Relaxed point defects in Ti2Sn3O10 (Cmm2)

Each is one defect in a periodic cell, named by the atoms that it adds and removes. Nearby atoms may have rearranged, and its site needn't be the most stable one. Unless it was free, the lattice is the bulk crystal's, which may come from another functional.

Sc in place of one Ti atom (O80ScSn24Ti15, charge +1), loosely relaxed in r2SCAN:
120
Lattice="6.6335 -6.643 0 -6.6335 -6.643 0 0 0 -15.5516" pbc="T T T"
O 0.009 -12.041 -14.056
O -3.309 -8.719 -14.056
O 0.002 -5.409 -14.054
O 3.325 -4.567 -14.056
O -0.001 -1.251 -14.054
Sn 0.023 -9.963 -14.05
O 3.337 -8.719 -14.049
O 0.007 -7.894 -14.047
Sn -3.308 -6.641 -14.043
Sn 3.318 -6.643 -14.041
O -3.303 -4.566 -14.047
Sn 0.002 -3.333 -14.05
Ti -0.003 -13.263 -12.594
Ti -3.311 -9.961 -12.557
Ti -0.003 -6.693 -12.558
O -1.343 -9.976 -12.529
O 1.358 -9.977 -12.51
O -1.963 -6.659 -12.502
O -4.667 -6.624 -12.511
O 1.969 -6.647 -12.504
O 4.669 -6.623 -12.504
Ti -3.289 -3.316 -12.546
O -1.33 -3.334 -12.512
O 1.368 -3.339 -12.537
O 0.01 -1.329 -11.09
O -0.015 -12.059 -11.007
Sn -0.012 -9.985 -10.974
O -3.336 -8.677 -11.016
O 3.359 -8.677 -11.017
O 0.006 -7.903 -11.003
O 0.006 -5.358 -11.01
O -3.248 -4.596 -11.026
O 3.297 -4.58 -11.007
Sn 0.054 -3.345 -10.97
Sn -3.331 -6.634 -10.945
Sn 3.313 -6.625 -10.94
O 1.355 -10.053 -9.467
Sn -0.018 -0.146 -9.493
O -1.268 -9.952 -9.388
Sn -3.283 -9.944 -9.382
Sn -0.013 -6.581 -9.402
Sn -3.272 -3.328 -9.408
O -4.633 -6.598 -9.303
O -2.073 -6.622 -9.315
O 2.043 -6.642 -9.316
O 4.602 -6.613 -9.303
O -1.236 -3.251 -9.334
O 1.287 -3.239 -9.306
Sc 0.185 -9.748 -7.903
O 3.273 -8.652 -7.798
O -0.036 -7.792 -7.771
Ti 3.29 -6.686 -7.791
Ti -3.317 -6.613 -7.793
O -0.008 -5.235 -7.787
O 3.269 -4.656 -7.778
O -3.3 -4.628 -7.771
Ti -0.048 -3.348 -7.829
O -0.022 -1.157 -7.759
O -3.246 -8.659 -7.717
O -0.506 -11.558 -7.136
O -1.209 -10.447 -6.413
O -4.694 -6.602 -6.396
O -2.01 -6.59 -6.379
O 1.966 -6.64 -6.367
Ti 3.154 -3.388 -6.367
O -1.295 -3.264 -6.384
O 1.296 -3.266 -6.359
Ti 3.306 -9.96 -6.293
O 4.585 -6.73 -6.335
Ti -0.018 -6.609 -6.293
O 1.424 -9.897 -6.246
Ti 6.568 -6.683 -6.204
O -3.215 -8.72 -4.875
O -0.063 -7.942 -4.854
O 3.374 -8.701 -4.771
Sn -3.342 -6.658 -4.8
Sn 3.288 -6.658 -4.762
O 0.006 -5.366 -4.794
O -3.284 -4.602 -4.796
O 3.268 -4.603 -4.813
Sn -0.03 -3.326 -4.77
O -0.031 -1.266 -4.768
O 0.054 -12.045 -4.7
Sn 0.091 -10.009 -4.74
Sn -3.289 -9.956 -3.19
O -1.259 -9.981 -3.196
O -4.605 -6.707 -3.18
Sn -0.021 -6.676 -3.166
O 2 -6.682 -3.178
O -2.034 -6.646 -3.2
O 4.597 -6.629 -3.168
O -1.271 -3.333 -3.16
O 1.306 -3.277 -3.207
O 1.326 -9.94 -3.137
Sn -3.287 -3.331 -3.145
Sn -0.005 -0.004 -3.101
Sn 0.006 -9.96 -1.566
Sn -3.308 -6.655 -1.586
Sn 3.308 -6.644 -1.578
O 3.31 -4.59 -1.553
Sn 0.036 -3.335 -1.585
O 0.018 -12.009 -1.504
O -3.288 -8.703 -1.545
O 3.34 -8.696 -1.519
O -0.015 -7.92 -1.531
O 0.017 -5.383 -1.545
O -3.312 -4.607 -1.528
O -0.002 -1.285 -1.509
Ti -3.304 -9.971 -0.015
O -1.341 -9.973 -0.022
O 1.364 -9.958 -0.027
O -4.659 -6.658 -0.029
O -1.96 -6.642 -0.03
Ti 0 -6.621 -0.012
O 1.968 -6.645 -0.025
O 4.669 -6.635 -0.027
Ti -3.299 -3.324 -0.004
O -1.332 -3.339 -0.041
O 1.361 -3.326 -0.028
Ti 0.002 -0.015 -0.005

Sc in place of one Ti atom (O160ScSn48Ti31, charge -1), relaxed in r2SCAN:
240
Lattice="0 13.286 0 -13.267 6.643 0 0 0 15.5516" pbc="T T T"
Ti 0 -0.001 0.005
Ti -3.318 3.321 0.002
Ti -6.631 6.643 0.003
Ti 0 6.642 0.003
Ti -9.95 9.964 0.002
Ti -3.318 9.964 0.002
Ti -6.636 13.285 0.002
Ti -9.95 16.607 0.002
O 0 1.246 1.518
O -3.318 2.076 1.517
Sn -6.634 3.321 1.521
Sn -0.001 3.322 1.521
O -3.322 4.566 1.516
O -6.632 5.398 1.516
O -0.001 5.397 1.517
Sn -9.951 6.642 1.523
Sn -3.317 6.642 1.521
O -6.632 7.887 1.515
O 0 7.888 1.517
O -9.949 8.719 1.516
O -3.32 8.719 1.516
Sn -6.634 9.964 1.521
Sn 0 9.963 1.521
O -9.947 11.209 1.516
O -3.319 11.209 1.516
O -6.635 12.041 1.515
O -0.001 12.038 1.517
Sn -9.951 13.285 1.521
Sn -3.317 13.285 1.522
O -6.636 14.53 1.515
O -9.946 15.362 1.516
O -9.95 17.852 1.517
Ti 0 -0.001 3.023
Ti -3.318 3.32 3.026
Ti -6.631 6.643 3.026
Ti 0 6.642 3.029
Ti -9.95 9.963 3.026
Ti -3.318 9.965 3.026
Ti -6.637 13.285 3.026
Ti -9.95 16.608 3.026
O -5.288 3.318 3.058
O -1.349 3.325 3.058
O -11.294 6.642 3.062
O -8.599 6.642 3.056
O -4.665 6.643 3.057
O -1.97 6.642 3.057
O -11.919 9.968 3.058
O -7.98 9.961 3.057
O -5.288 9.967 3.057
O -1.349 9.959 3.058
O -11.297 13.285 3.057
O -8.603 13.285 3.057
O -4.669 13.286 3.056
O -1.973 13.286 3.062
O -11.919 16.602 3.058
O -7.98 16.61 3.058
O 0 1.276 4.537
O -3.327 4.595 4.549
O -3.327 8.69 4.549
O -9.941 11.237 4.549
O -0.001 12.008 4.537
O -9.94 15.333 4.549
O -3.321 2.053 4.552
Sn -6.634 3.321 4.625
Sn -0.001 3.329 4.625
O -6.627 5.371 4.551
O -0.001 5.378 4.551
Sn -9.94 6.642 4.627
Sn -3.316 6.643 4.623
O -6.627 7.914 4.55
O 0 7.906 4.551
O -9.946 8.695 4.552
Sn -6.634 9.964 4.624
Sn 0 9.955 4.625
O -3.321 11.232 4.552
O -6.64 12.014 4.551
Sn -9.951 13.285 4.623
Sn -3.328 13.286 4.627
O -6.641 14.557 4.551
O -9.947 17.875 4.552
O -5.362 3.322 6.236
Sn -3.319 3.329 6.183
O -1.282 3.361 6.222
O -11.209 6.642 6.231
O -8.661 6.642 6.229
Sn -6.628 6.643 6.183
O -4.587 6.643 6.237
O -2.048 6.643 6.237
Sn -0.001 6.642 6.193
O -1.282 9.923 6.222
O -11.986 10.005 6.222
Sn -9.948 9.971 6.183
O -7.905 9.965 6.236
O -5.363 9.963 6.236
Sn -3.32 9.957 6.183
O -11.22 13.285 6.237
O -8.681 13.285 6.237
Sn -6.64 13.285 6.184
O -4.608 13.286 6.229
O -2.059 13.286 6.232
Sn -0.001 13.284 6.16
O -11.986 16.566 6.222
Sn -9.948 16.599 6.183
O -7.905 16.606 6.237
O 0 1.38 7.663
Ti 0 3.265 7.743
Ti -0.001 10.015 7.743
O 0 11.903 7.663
O -3.326 2.004 7.78
Ti -6.634 3.321 7.76
O -3.319 4.648 7.792
O -6.623 5.316 7.785
O 0 5.318 7.79
Ti -9.951 6.642 7.76
Ti -3.313 6.644 7.76
O -6.624 7.969 7.785
O -0.001 7.967 7.79
O -9.942 8.646 7.78
O -3.319 8.639 7.792
Ti -6.634 9.964 7.761
O -9.948 11.289 7.792
O -3.326 11.282 7.78
O -6.644 11.959 7.785
Ti -9.955 13.284 7.759
Ti -3.318 13.286 7.76
O -6.645 14.612 7.785
O -9.948 15.28 7.792
O -9.942 17.924 7.78
O -5.311 3.317 9.176
Ti -3.307 3.316 9.214
O -1.324 3.305 9.181
O -11.184 6.642 9.172
O -8.594 6.642 9.179
Ti -6.631 6.643 9.212
O -4.638 6.643 9.177
O -1.995 6.643 9.176
Ti -0.001 6.641 9.188
O -11.944 9.948 9.181
Ti -9.961 9.956 9.214
O -7.957 9.959 9.176
O -5.31 9.969 9.176
Ti -3.306 9.972 9.214
O -1.324 9.981 9.182
O -11.273 13.284 9.176
O -8.63 13.285 9.177
Ti -6.637 13.285 9.212
O -4.674 13.286 9.179
O -2.083 13.286 9.172
O -11.943 16.623 9.181
Ti -9.96 16.612 9.213
O -7.957 16.611 9.176
Sc -0.001 13.282 9.253
O -3.331 2.055 10.75
O -3.319 4.593 10.742
O -6.623 5.372 10.747
O -0.001 5.376 10.74
O -6.624 7.913 10.747
O 0 7.908 10.74
O -3.318 8.694 10.741
O -9.949 11.234 10.741
O -6.643 12.015 10.747
O -6.644 14.556 10.747
O -9.948 15.335 10.742
O -9.937 17.873 10.75
O 0 1.32 10.85
Sn -6.634 3.321 10.76
Sn -0.001 3.333 10.777
Sn -9.923 6.641 10.773
Sn -3.313 6.643 10.76
O -9.936 8.696 10.75
Sn -6.634 9.964 10.76
Sn 0.001 9.95 10.777
O -3.331 11.232 10.75
Sn -9.955 13.285 10.76
Sn -3.345 13.287 10.772
O 0 11.964 10.851
Sn 0 0 12.402
O -5.345 3.322 12.374
Sn -3.318 3.326 12.386
O -1.296 3.362 12.389
O -11.224 6.642 12.381
O -8.645 6.642 12.383
Sn -6.621 6.643 12.385
O -4.598 6.643 12.374
O -2.028 6.643 12.375
Sn 0 6.642 12.38
O -1.296 9.922 12.389
O -11.972 10.005 12.389
Sn -9.95 9.969 12.386
O -7.922 9.965 12.374
O -5.345 9.963 12.374
Sn -3.317 9.96 12.386
O -11.239 13.285 12.375
O -8.669 13.285 12.374
Sn -6.646 13.285 12.385
O -4.622 13.286 12.383
O -2.044 13.286 12.381
O -11.971 16.565 12.39
Sn -9.95 16.602 12.386
O -7.922 16.606 12.374
O 0 1.272 14.044
O -3.321 2.055 14.03
Sn -6.634 3.321 13.974
Sn -0.001 3.326 13.976
O -3.327 4.592 14.032
O -6.629 5.374 14.028
O -0.001 5.379 14.032
Sn -9.948 6.642 13.975
Sn -3.313 6.643 13.976
O -6.629 7.912 14.028
O 0 7.905 14.032
O -9.946 8.697 14.03
O -3.326 8.693 14.032
Sn -6.634 9.964 13.974
Sn 0 9.959 13.976
O -9.942 11.235 14.032
O -3.321 11.231 14.03
O -6.639 12.017 14.028
O -0.001 12.013 14.044
Sn -9.954 13.285 13.976
Sn -3.319 13.286 13.975
O -6.639 14.555 14.028
O -9.94 15.336 14.032
O -9.947 17.873 14.03
O -5.288 3.318 15.533
O -1.349 3.325 15.535
O -11.296 6.643 15.535
O -8.601 6.642 15.534
O -4.664 6.643 15.533
O -1.97 6.642 15.535
O -11.919 9.967 15.535
O -7.98 9.961 15.533
O -5.288 9.967 15.533
O -1.349 9.96 15.535
O -11.298 13.285 15.535
O -8.603 13.285 15.533
O -4.667 13.286 15.534
O -1.972 13.285 15.535
O -11.919 16.603 15.535
O -7.98 16.61 15.533

V in place of one Ti atom (O80Sn24Ti15V, charge -1, atomic moments summing to 1.9 μB), loosely relaxed in r2SCAN:
120
Lattice="6.6335 -6.643 0 -6.6335 -6.643 0 0 0 -15.5516" pbc="T T T"
Ti -3.317 -3.322 -15.549
Ti 3.316 -3.321 -15.549
O -0.001 -12.005 -13.969
Sn -0.001 -9.969 -14.03
O -3.317 -8.724 -14.033
O 3.318 -8.724 -14.032
O -0.001 -7.888 -14.036
Sn -3.326 -6.643 -14.035
Sn 3.328 -6.643 -14.036
O -0.001 -5.398 -14.036
O -3.318 -4.562 -14.033
O 3.318 -4.562 -14.032
Sn -0.001 -3.317 -14.031
O -0.002 -1.28 -13.969
Ti 0 0 -12.587
O -1.353 -9.946 -12.484
O 1.353 -9.945 -12.485
O -4.652 -6.643 -12.484
O -1.968 -6.643 -12.494
Ti 0 -6.643 -12.534
O 1.968 -6.643 -12.495
O 4.652 -6.643 -12.483
Ti -3.317 -3.321 -12.527
O -1.353 -3.34 -12.484
O 1.353 -3.34 -12.485
Ti 3.316 -3.322 -12.527
O 0 -12.01 -10.98
O -3.32 -8.693 -10.987
O 3.319 -8.693 -10.988
O 0 -7.917 -10.993
O 0 -5.369 -10.993
O -3.32 -4.593 -10.987
O 3.319 -4.593 -10.987
O 0 -1.276 -10.979
Sn 0 -9.974 -10.926
Sn -3.317 -6.643 -10.93
Sn 3.315 -6.643 -10.929
Sn 0 -3.312 -10.926
Sn 0 -6.643 -9.371
Sn -3.317 -3.321 -9.366
Sn 3.317 -3.321 -9.366
Sn -0.001 0 -9.38
O -1.273 -9.958 -9.307
O 1.273 -9.958 -9.307
O -4.583 -6.643 -9.306
O -2.044 -6.643 -9.312
O 2.043 -6.643 -9.312
O 4.582 -6.643 -9.306
O -1.273 -3.328 -9.307
O 1.273 -3.327 -9.307
O 0 -11.961 -7.768
Ti 0 -9.969 -7.803
O -3.317 -8.639 -7.763
O 3.317 -8.64 -7.764
O 0 -7.967 -7.765
Ti -3.321 -6.643 -7.804
Ti 3.321 -6.643 -7.803
O 0 -5.319 -7.765
O -3.317 -4.646 -7.763
O 3.317 -4.646 -7.763
Ti 0 -3.317 -7.803
O 0 -1.325 -7.768
O -1.325 -9.963 -6.38
O 1.325 -9.963 -6.38
O -4.638 -6.643 -6.378
O -1.991 -6.643 -6.38
O 1.99 -6.643 -6.38
O 4.638 -6.643 -6.379
O -1.325 -3.323 -6.38
O 1.325 -3.322 -6.38
Ti 0 -6.643 -6.342
Ti -3.317 -3.322 -6.337
Ti 3.317 -3.321 -6.338
Ti 0 0 -6.336
O 0 -12.015 -4.824
Sn 0 -9.963 -4.796
O -3.315 -8.697 -4.817
O 3.315 -8.697 -4.816
O 0 -7.909 -4.814
Sn -3.306 -6.643 -4.794
Sn 3.307 -6.643 -4.795
O 0 -5.377 -4.814
O -3.315 -4.589 -4.817
O 3.315 -4.589 -4.816
Sn 0 -3.323 -4.796
O 0 -1.271 -4.824
O -1.291 -9.949 -3.194
O 1.29 -9.95 -3.194
O -4.596 -6.643 -3.202
O -2.027 -6.643 -3.179
Sn 0 -6.643 -3.162
O 2.027 -6.643 -3.179
O 4.596 -6.643 -3.201
Sn -3.317 -3.321 -3.169
O -1.291 -3.337 -3.194
O 1.29 -3.336 -3.194
Sn 3.316 -3.322 -3.169
Sn 0 0 -3.168
O 0 -12.002 -1.581
Sn 0 -9.981 -1.584
Sn -3.335 -6.643 -1.579
Sn 3.335 -6.643 -1.578
Sn 0 -3.305 -1.583
O 0 -1.284 -1.581
O -3.319 -8.698 -1.533
O 3.318 -8.698 -1.533
O 0 -7.919 -1.528
O 0.001 -5.367 -1.528
O -3.319 -4.588 -1.533
O 3.318 -4.588 -1.533
O -1.351 -9.959 -0.021
O 1.35 -9.959 -0.02
O -4.655 -6.643 -0.018
O -1.969 -6.643 -0.023
Ti 0 -6.643 -0.005
O 1.968 -6.643 -0.021
O 4.655 -6.643 -0.018
O -1.351 -3.328 -0.021
O 1.35 -3.326 -0.02
V 0 0 -0.007

V in place of one Ti atom (O80Sn24Ti15V, atomic moments summing to 1 μB), loosely relaxed in r2SCAN:
120
Lattice="6.6335 -6.643 0 -6.6335 -6.643 0 0 0 -15.5516" pbc="T T T"
Ti -0.005 -6.644 -15.547
O -0.005 -12.046 -14.034
Sn -0.005 -9.969 -14.027
O -3.32 -8.723 -14.038
O 3.311 -8.723 -14.038
O -0.005 -7.889 -14.035
Sn -3.323 -6.645 -14.033
Sn 3.312 -6.645 -14.033
O -0.005 -5.4 -14.035
O -3.322 -4.567 -14.033
O 3.313 -4.567 -14.034
Sn -0.006 -3.324 -14.033
O -0.005 -1.248 -14.038
O -1.353 -9.962 -12.49
O 1.344 -9.961 -12.49
O 4.659 -6.65 -12.493
O -4.669 -6.65 -12.493
O -1.974 -6.646 -12.494
Ti -0.005 -6.649 -12.527
O 1.964 -6.646 -12.494
Ti 6.629 -6.646 -12.526
Ti -3.32 -3.324 -12.527
O -1.352 -3.317 -12.492
O 1.343 -3.317 -12.493
Ti 3.312 -3.324 -12.527
O -0.005 -12.012 -11.005
O -3.317 -8.698 -10.991
O 3.307 -8.698 -10.99
O -0.005 -7.905 -10.992
O -0.005 -5.363 -11.001
O -3.325 -4.596 -10.994
O 3.315 -4.597 -10.995
O -0.005 -1.263 -10.983
Sn -0.006 -9.961 -10.923
Sn -3.321 -6.647 -10.929
Sn 3.309 -6.648 -10.929
Sn -0.004 -3.313 -10.925
Sn -0.003 -13.252 -9.364
Sn 3.302 -9.971 -9.363
Sn -0.003 -6.623 -9.372
Sn 3.316 -3.328 -9.364
O -1.269 -9.966 -9.302
O 1.255 -9.966 -9.301
O -4.59 -6.638 -9.312
O -2.046 -6.646 -9.312
O 2.037 -6.648 -9.313
O 4.582 -6.638 -9.312
O -1.28 -3.322 -9.309
O 1.267 -3.322 -9.308
O -0.005 -11.928 -7.762
V -0.009 -9.839 -7.815
O -3.321 -8.636 -7.764
O 3.31 -8.638 -7.762
O -0.006 -8.01 -7.783
Ti -3.319 -6.656 -7.797
Ti 3.319 -6.655 -7.797
O -0.006 -5.34 -7.761
O -3.321 -4.647 -7.759
O 3.309 -4.648 -7.76
Ti -0.014 -3.237 -7.789
O -0.006 -1.306 -7.77
O -1.321 -9.958 -6.385
O 1.308 -9.959 -6.383
O -4.645 -6.634 -6.38
O -1.99 -6.643 -6.378
O 1.977 -6.643 -6.378
O 4.633 -6.634 -6.381
O -1.328 -3.32 -6.381
O 1.319 -3.32 -6.381
Ti -0.001 -13.182 -6.341
Ti 3.281 -9.981 -6.341
Ti -0.001 -6.547 -6.302
Ti 3.328 -3.336 -6.343
O -0.007 -12.005 -4.805
Sn -0.01 -9.937 -4.809
O -3.318 -8.699 -4.811
O 3.306 -8.699 -4.811
O -0.007 -7.892 -4.809
Sn -3.322 -6.653 -4.796
Sn 3.31 -6.652 -4.796
O -0.005 -5.352 -4.805
O -3.328 -4.597 -4.814
O 3.316 -4.596 -4.815
Sn -0.006 -3.28 -4.797
O -0.006 -1.25 -4.815
O -1.293 -9.962 -3.188
O 1.278 -9.962 -3.19
Sn 3.308 -9.968 -3.173
Sn -0.007 -6.658 -3.161
O -4.611 -6.644 -3.185
O -2.033 -6.637 -3.184
O 2.02 -6.637 -3.185
O 4.597 -6.644 -3.184
O -1.296 -3.321 -3.186
O 1.282 -3.322 -3.186
Sn 3.311 -3.325 -3.173
Sn -0.007 -0.014 -3.171
Sn -0.006 -9.974 -1.588
Sn -3.324 -6.644 -1.585
Sn 3.309 -6.644 -1.584
Sn -0.007 -3.33 -1.586
O -0.005 -12.026 -1.533
O -3.321 -8.697 -1.529
O 3.309 -8.697 -1.529
O -0.005 -7.92 -1.521
O -0.005 -5.381 -1.53
O -3.324 -4.591 -1.53
O 3.312 -4.591 -1.53
O -0.005 -1.277 -1.525
O -1.35 -9.972 -0.02
O 1.339 -9.972 -0.021
Ti 3.311 -9.965 -0.001
O -4.67 -6.644 -0.022
O -1.975 -6.643 -0.023
O 1.964 -6.643 -0.021
O 4.659 -6.644 -0.023
O -1.354 -3.328 -0.023
O 1.343 -3.328 -0.023
Ti 3.313 -3.322 -0.001
Ti -0.005 -0.005 0.001

V in place of one Ti atom (O80Sn24Ti15V, charge +1), loosely relaxed in r2SCAN:
120
Lattice="6.6335 -6.643 0 -6.6335 -6.643 0 0 0 -15.5516" pbc="T T T"
O -0.005 -12.045 -14.033
Sn -0.004 -9.969 -14.025
O -3.316 -8.724 -14.034
O 3.309 -8.723 -14.035
O -0.004 -7.89 -14.035
Sn -3.323 -6.645 -14.032
Sn 3.312 -6.645 -14.032
O -0.005 -5.401 -14.034
O -3.322 -4.567 -14.03
O 3.317 -4.567 -14.028
Sn -0.003 -3.323 -14.032
O -0.004 -1.246 -14.036
O -1.348 -9.958 -12.48
O 1.344 -9.961 -12.483
Ti 3.312 -9.968 -12.535
O -4.67 -6.651 -12.49
O 4.66 -6.652 -12.49
O -1.972 -6.646 -12.491
Ti -0.005 -6.646 -12.542
O 1.963 -6.642 -12.491
O -1.354 -3.313 -12.492
O 1.349 -3.315 -12.493
Ti 3.32 -3.325 -12.535
Ti -0.005 -0.004 -12.539
O -0.008 -11.999 -10.993
O -3.307 -8.7 -10.974
O 3.297 -8.7 -10.978
O -0.005 -7.913 -10.979
O -0.008 -5.357 -11.005
O -3.333 -4.595 -10.981
O 3.329 -4.595 -10.978
O -0.004 -1.261 -10.98
Sn 0 -9.958 -10.917
Sn -3.32 -6.649 -10.93
Sn 3.31 -6.648 -10.93
Sn -0.002 -3.309 -10.939
Sn -0.002 -13.25 -9.37
Sn 3.285 -9.971 -9.361
Sn -0.002 -6.609 -9.386
Sn 3.316 -3.329 -9.361
O -2.045 -6.653 -9.304
O -4.588 -6.639 -9.305
O 2.036 -6.649 -9.306
O 4.581 -6.642 -9.305
O -1.286 -3.323 -9.308
O 1.258 -3.328 -9.302
O -1.239 -9.959 -9.237
O 1.23 -9.966 -9.25
O -0.009 -11.948 -7.757
V -0.027 -9.812 -7.752
O -3.334 -8.645 -7.759
O 3.318 -8.645 -7.755
O -0.004 -8.011 -7.785
Ti -3.319 -6.66 -7.801
Ti 3.323 -6.653 -7.801
O -0.011 -5.337 -7.762
O -3.313 -4.645 -7.756
O 3.304 -4.644 -7.758
Ti -0.036 -3.23 -7.843
O -0.009 -1.324 -7.772
O -1.281 -9.951 -6.483
O 1.276 -9.956 -6.47
Ti 0.002 -13.193 -6.35
O -4.646 -6.644 -6.381
O -1.985 -6.643 -6.381
O 1.971 -6.637 -6.379
O 4.631 -6.644 -6.382
O -1.321 -3.326 -6.364
O 1.301 -3.328 -6.364
Ti 0.001 -6.516 -6.295
Ti -3.26 -3.341 -6.346
Ti 3.199 -3.338 -6.34
O -0.009 -11.977 -4.826
Sn 0.01 -9.937 -4.787
O -3.301 -8.709 -4.829
O 3.286 -8.709 -4.824
O -0.007 -7.914 -4.824
Sn -3.321 -6.653 -4.798
Sn 3.31 -6.656 -4.798
O -0.008 -5.354 -4.798
O -3.343 -4.594 -4.825
O 3.332 -4.592 -4.831
Sn -0.011 -3.27 -4.774
O -0.008 -1.239 -4.814
O -1.287 -9.961 -3.193
O 1.284 -9.963 -3.183
Sn 3.309 -9.971 -3.17
Sn -0.007 -6.672 -3.157
O -4.611 -6.643 -3.192
O -2.032 -6.642 -3.191
O 2.018 -6.638 -3.192
O 4.597 -6.641 -3.191
Sn 6.626 -6.644 -3.171
O -1.297 -3.32 -3.182
O 1.289 -3.32 -3.188
Sn 3.32 -3.327 -3.172
Sn -0.006 -9.976 -1.575
Sn -3.324 -6.645 -1.585
Sn 3.31 -6.644 -1.585
Sn -0.001 -3.33 -1.58
O -0.006 -12.022 -1.536
O -3.316 -8.698 -1.533
O 3.309 -8.697 -1.532
O -0.005 -7.926 -1.521
O -0.004 -5.383 -1.535
O -3.323 -4.593 -1.532
O 3.316 -4.592 -1.534
O -0.004 -1.275 -1.53
O -1.352 -9.972 -0.016
O 1.343 -9.973 -0.017
Ti 3.312 -9.964 -0.003
O -4.67 -6.647 -0.022
O -1.974 -6.643 -0.023
Ti -0.006 -6.643 0
O 1.964 -6.641 -0.022
O 4.66 -6.646 -0.023
O -1.35 -3.327 -0.021
O 1.346 -3.328 -0.02
Ti 3.316 -3.321 -0.002
Ti -0.006 -0.007 -0.004

Mg in place of one Sn atom (MgO80Sn23Ti16, charge +2), loosely relaxed in r2SCAN:
120
Lattice="6.6335 -6.643 0 -6.6335 -6.643 0 0 0 -15.5516" pbc="T T T"
Sn -0.001 -9.964 -14.064
O -0.002 -12.042 -14.038
O -3.328 -8.718 -14.035
O 3.328 -8.718 -14.034
O -0.001 -7.887 -14.038
Sn -3.317 -6.643 -14.033
Sn 3.317 -6.643 -14.033
O -0.001 -5.395 -14.031
O -3.306 -4.568 -14.034
O 3.306 -4.568 -14.035
Sn 0 -3.321 -14.043
O -0.001 -1.247 -14.031
Ti -3.302 -3.321 -12.554
Ti 3.304 -3.322 -12.554
Ti 0 -13.28 -12.548
O -1.36 -9.964 -12.538
O 1.36 -9.965 -12.541
O -4.668 -6.637 -12.495
O -1.968 -6.649 -12.492
Ti 0 -6.649 -12.548
O 1.965 -6.649 -12.495
O 4.666 -6.637 -12.492
O -1.352 -3.321 -12.507
O 1.349 -3.322 -12.507
O 0.002 -12.016 -10.988
Sn 0.004 -9.964 -11.04
O -3.324 -8.691 -10.994
O 3.318 -8.692 -10.992
O 0.002 -7.913 -10.988
O 0 -5.358 -11.001
O -3.316 -4.593 -10.992
O 3.309 -4.595 -10.994
Sn -0.002 -3.322 -10.972
O 0 -1.285 -11.001
Sn -3.321 -6.642 -10.936
Sn 3.313 -6.644 -10.936
O -1.303 -9.964 -9.421
O 1.294 -9.964 -9.403
Sn -0.002 -6.599 -9.369
Sn -3.303 -3.321 -9.38
Sn 3.292 -3.321 -9.384
Sn -0.002 -0.044 -9.369
O -4.584 -6.675 -9.3
O 4.579 -6.676 -9.304
O -2.054 -6.609 -9.304
O 2.05 -6.611 -9.3
O -1.273 -3.322 -9.329
O 1.264 -3.322 -9.327
Ti -0.018 -9.966 -8.098
Ti -0.009 -3.321 -7.893
O -0.011 -11.944 -7.824
O -0.012 -7.985 -7.824
Ti -3.315 -6.643 -7.807
Ti 3.319 -6.643 -7.806
O -0.003 -5.281 -7.764
O -0.003 -1.362 -7.764
O -3.239 -8.671 -7.738
O 3.242 -8.668 -7.736
O -3.392 -4.617 -7.736
O 3.396 -4.614 -7.738
O -4.648 -6.659 -6.389
O 4.647 -6.656 -6.386
O -1.987 -6.629 -6.386
O 1.986 -6.627 -6.389
O -1.297 -3.321 -6.362
O 1.287 -3.322 -6.364
Ti 0.001 -13.2 -6.278
O -0.696 -9.966 -6.291
O 0.77 -9.961 -6.308
Ti 0 -6.729 -6.279
Ti -3.097 -3.322 -6.312
Ti 3.085 -3.321 -6.315
O -3.273 -8.707 -4.851
O 3.361 -4.579 -4.852
O 0.008 -12.049 -4.813
O 3.274 -8.706 -4.847
O 0.006 -7.88 -4.813
Sn -3.319 -6.643 -4.795
Sn 3.315 -6.643 -4.795
O -0.001 -5.347 -4.815
O -3.359 -4.58 -4.847
O -0.001 -1.296 -4.815
Sn -0.002 -3.322 -4.742
Mg 0.017 -9.964 -4.476
Sn -3.284 -9.965 -3.161
Sn 3.291 -9.964 -3.156
O -4.602 -6.658 -3.191
O 4.602 -6.655 -3.193
O -2.032 -6.631 -3.192
Sn -0.001 -6.634 -3.169
O 2.031 -6.628 -3.191
O -1.309 -3.321 -3.175
O 1.312 -3.322 -3.179
Sn -0.001 -0.009 -3.169
O -1.313 -9.964 -3.094
O 1.322 -9.965 -3.083
Sn 0 -9.964 -1.575
Sn -3.316 -6.644 -1.581
Sn 3.318 -6.642 -1.581
Sn 0.003 -3.321 -1.577
O -0.001 -12.035 -1.516
O -3.342 -8.689 -1.516
O 3.343 -8.688 -1.513
O -0.001 -7.894 -1.517
O 0 -5.365 -1.533
O -3.29 -4.598 -1.513
O 3.292 -4.597 -1.516
O 0 -1.278 -1.533
O -1.357 -9.964 -0.022
O 1.357 -9.965 -0.021
O -4.666 -6.639 -0.02
O -1.968 -6.648 -0.02
Ti -0.002 -6.645 -0.013
O 1.968 -6.646 -0.02
O 4.666 -6.639 -0.02
Ti 6.632 -6.641 -0.012
Ti -3.309 -3.322 -0.015
O -1.345 -3.321 -0.022
O 1.347 -3.322 -0.021
Ti 3.31 -3.321 -0.015
